Relaxed structures from a DFT study of these cases:
- a Si dangling bond (backed by three Si) with N in place of the Si near the interface of HfO2 on Si(001)
- a Si dangling bond (backed by three Si) near the interface of HfO2 on Si(001)

They can include metastable forms and reference structures, such as a clean host or a free molecule. Learned potentials proposed many of the starting structures, and made any amorphous part.

A periodic cell (H3Hf39NO90Si103, charge -1, net moment 1 μB), relaxed in HSE06:
236
Lattice="10.8885 0 0 0 10.8885 0 -0.3885 -0.5417 31.6355" pbc="T T T"
O 6.562 9.627 0.053
O 1.392 9.364 0.178
O 1.22 4.149 0.321
Si 7.67 8.407 0.42
Si 0.203 10.47 0.413
Si 5.489 10.797 0.549
Si 2.421 3.061 0.581
Si 5.875 4.959 0.745
Si 0.005 5.191 0.67
Si 2.455 8.247 0.728
Si 7.501 3.181 0.816
Si 1.254 1.307 1.72
Si 9.38 9.47 1.732
Si 6.723 6.798 1.917
Si 3.988 9.54 1.914
Si 6.631 1.365 1.989
Si 9.348 4.043 1.985
Si 4.018 4.086 1.95
Si 1.184 6.754 1.982
Si 2.583 0.015 3.22
Si 8.091 -0.033 3.192
Si 10.759 2.601 3.197
Si 10.673 8.142 3.239
Si 2.623 5.434 3.289
Si 8.075 5.481 3.338
Si 5.313 8.128 3.263
Si 5.251 2.671 3.356
Si 9.408 1.297 4.614
Si 1.233 4.012 4.569
Si 6.66 4.073 4.633
Si 1.194 9.512 4.566
Si 6.706 9.503 4.576
Si 3.903 1.313 4.68
Si 3.941 6.796 4.655
Si 9.416 6.804 4.697
Si 5.322 -0.055 5.963
Si 10.742 -0.054 5.985
Si 2.554 2.688 6.004
Si 8.03 2.677 5.958
Si 5.292 5.415 6.004
Si 10.789 5.389 5.967
Si 2.545 8.147 5.965
Si 8.02 8.158 5.998
Si 1.2 1.315 7.341
Si 6.665 1.315 7.344
Si 9.4 4.039 7.309
Si 6.66 6.786 7.338
Si 3.941 9.48 7.314
Si 3.929 4.043 7.367
Si 1.225 6.755 7.365
Si 9.379 9.491 7.374
Si 2.579 -0.051 8.663
Si 8.01 -0.046 8.736
Si 5.294 2.667 8.716
Si 10.734 2.68 8.688
Si 2.577 5.391 8.749
Si 8.036 5.409 8.652
Si 5.28 8.119 8.693
Si 10.723 8.107 8.725
Si 6.689 4.066 10.021
Si 1.233 9.484 10.037
Si 3.903 1.287 10.059
Si 9.388 1.338 10.064
Si 1.196 3.999 10.093
Si 9.349 6.731 10.084
Si 3.961 6.757 10.086
Si 6.616 9.468 10.084
Si 5.233 -0.067 11.438
Si -0.108 -0.019 11.388
Si 8.038 2.731 11.393
Si 5.338 5.379 11.424
Si 10.719 5.367 11.434
Si 2.578 8.123 11.406
Si 7.934 8.057 11.442
Si 2.538 2.6 11.459
Si 9.377 9.479 12.617
Si 6.603 1.399 12.662
Si 3.964 3.979 12.716
Si 1.24 6.72 12.727
Si 3.882 9.456 12.848
Si 1.21 1.237 12.918
Si 9.379 4.029 12.855
Si 6.593 6.709 12.924
Si 8 0.008 13.839
Si 2.656 5.347 14.043
Si -0.161 8.136 13.954
Si 5.274 2.661 14.143
Si -0.116 2.703 14.246
Si 2.499 -0.206 14.338
Si 8.03 5.354 14.278
Si 5.108 8.028 14.264
Si 6.664 9.55 15.163
Si 9.281 1.239 15.345
Si 9.561 6.776 15.431
Si 1.35 4.13 15.547
Si 3.959 1.254 15.56
Si 6.544 4.039 15.614
Si 1.245 8.998 15.62
Si 3.549 6.741 15.722
N 1.908 7.396 16.259
Si 8.148 8.325 16.416
Si 10.456 10.454 16.529
Si 0.639 6.126 16.636
Si 5.572 -0.016 16.744
Si 7.677 2.283 16.753
Si 2.94 2.943 16.873
Si 5.029 5.257 17.095
O 9.198 9.458 17.199
O 6.638 1.109 17.333
O 7.03 7.64 17.34
O 4.042 3.981 17.625
H 8.374 2.853 17.934
O 10.648 0.372 17.977
O 5.018 9.897 17.971
O 0.287 5.766 18.19
O 2.388 2.286 18.269
O 5.692 5.796 18.501
Hf 5.964 8.022 18.979
Hf 9.219 10.259 19.238
Hf 0.989 1.396 19.398
O 7.691 9.033 19.404
O 3.864 7.913 19.515
O 1.673 10.291 19.531
O 10.632 2.924 19.653
Hf 3.671 10.008 19.687
O 8.087 0.93 19.823
Hf 10.22 4.968 19.782
O 8.664 6.229 19.799
O 4.338 1.076 19.942
O 5.97 3.04 20.027
Hf 3.938 3.188 20.125
O 10.098 8.802 20.273
O 2.465 4.574 20.439
Hf 6.833 4.995 20.378
O 8.551 3.861 20.473
O 5.462 9.732 20.623
O 10.474 0.44 20.726
Hf 6.261 0.898 20.748
O 6.537 7.127 20.673
O 2.072 1.982 21.018
O 4.801 5.083 20.997
Hf 3.316 6.625 21.074
Hf 8.386 7.874 21.121
Hf 9.206 2.121 21.226
Hf 0.838 9.599 21.433
O 0.303 5.295 21.467
O 1.491 7.667 21.55
O 2.934 10.107 21.623
O 7.568 9.957 21.896
O 7.365 1.978 22.111
O 4.004 2.924 22.186
Hf 1.638 3.813 22.215
O 4.411 7.671 22.26
O 6.893 4.978 22.423
O 9.106 6.38 22.403
O -0.253 2.821 22.494
O 5.262 0.543 22.619
Hf 3.21 0.927 22.68
Hf 5.664 9.127 22.722
O 10.133 8.744 22.805
O 3.01 5.443 22.887
Hf 0.127 6.772 22.957
Hf 5.013 4.54 23.156
O 7.372 7.984 23.208
O 1.015 -0.271 23.252
O 9.159 0.777 23.476
O 2.002 2.265 23.619
Hf 8.584 9.757 23.695
Hf 0.17 1.482 24.036
Hf 6.822 1.511 24.023
O 0.826 5.047 24.006
Hf 7.8 6.025 23.983
O 6.033 3.26 24.275
O 1.608 7.719 24.314
O 3.294 -0.221 24.435
O 6.611 10.383 24.432
O 5.7 6 24.476
O 4.935 8.587 24.717
O 9.9 6.656 24.812
Hf 2.589 5.967 24.893
O 3.658 4.225 25.058
O 8.506 4.429 25.19
Hf 1.634 9.597 25.176
O 0.198 2.854 25.499
O 5.107 1.399 25.573
Hf 10.468 4.798 25.728
O 8.8 9.606 25.688
O 0.723 0.42 25.755
O 7.938 1.517 25.778
O 7.611 7.041 25.827
Hf 4.808 10.31 25.81
Hf 5.633 7.263 26.076
Hf 4.31 2.991 26.426
O 1.378 5.61 26.491
O 3.617 6.798 26.463
Hf 9.385 7.774 26.535
O 0.309 8.737 26.665
O 3.06 9.465 26.681
Hf 7.752 3.294 26.834
O 5.889 4.172 26.883
O 6.177 9.192 27.022
Hf 7.986 -0.113 27.289
Hf 0.44 1.824 27.321
O 2.447 2.69 27.347
O 9.741 3.386 27.327
O 9.881 5.991 27.485
O 9.807 0.477 27.848
O 4.467 0.33 27.915
O 7.119 1.727 28.052
Hf 2.254 6.591 28.06
O 6.024 6.746 28.123
O 8.887 8.885 28.197
O 1.411 0.194 28.51
Hf 3.073 9.886 28.627
O 7.79 4.357 28.712
O 3.617 5.263 28.691
Hf -0.104 9.706 28.669
O 4.686 2.943 28.753
Hf 5.798 4.88 28.874
O 1.626 8.405 28.899
Hf 10.03 4.609 29.005
O 6.934 -0.443 29.133
O 0.471 2.947 29.079
Hf 2.441 3.587 29.179
O 1.147 5.323 29.161
Hf 6.364 8.495 29.173
Hf 5.615 1.157 29.268
O 4.415 8.618 29.36
O 7.471 7.397 30.517
O 10.249 10.202 30.524
O 4.671 0.188 30.832
O 2.735 2.409 30.756
O 5.398 4.809 30.809
O 9.787 5.07 30.923
H 7.334 2.262 30.989
H 2.711 7.021 31.209
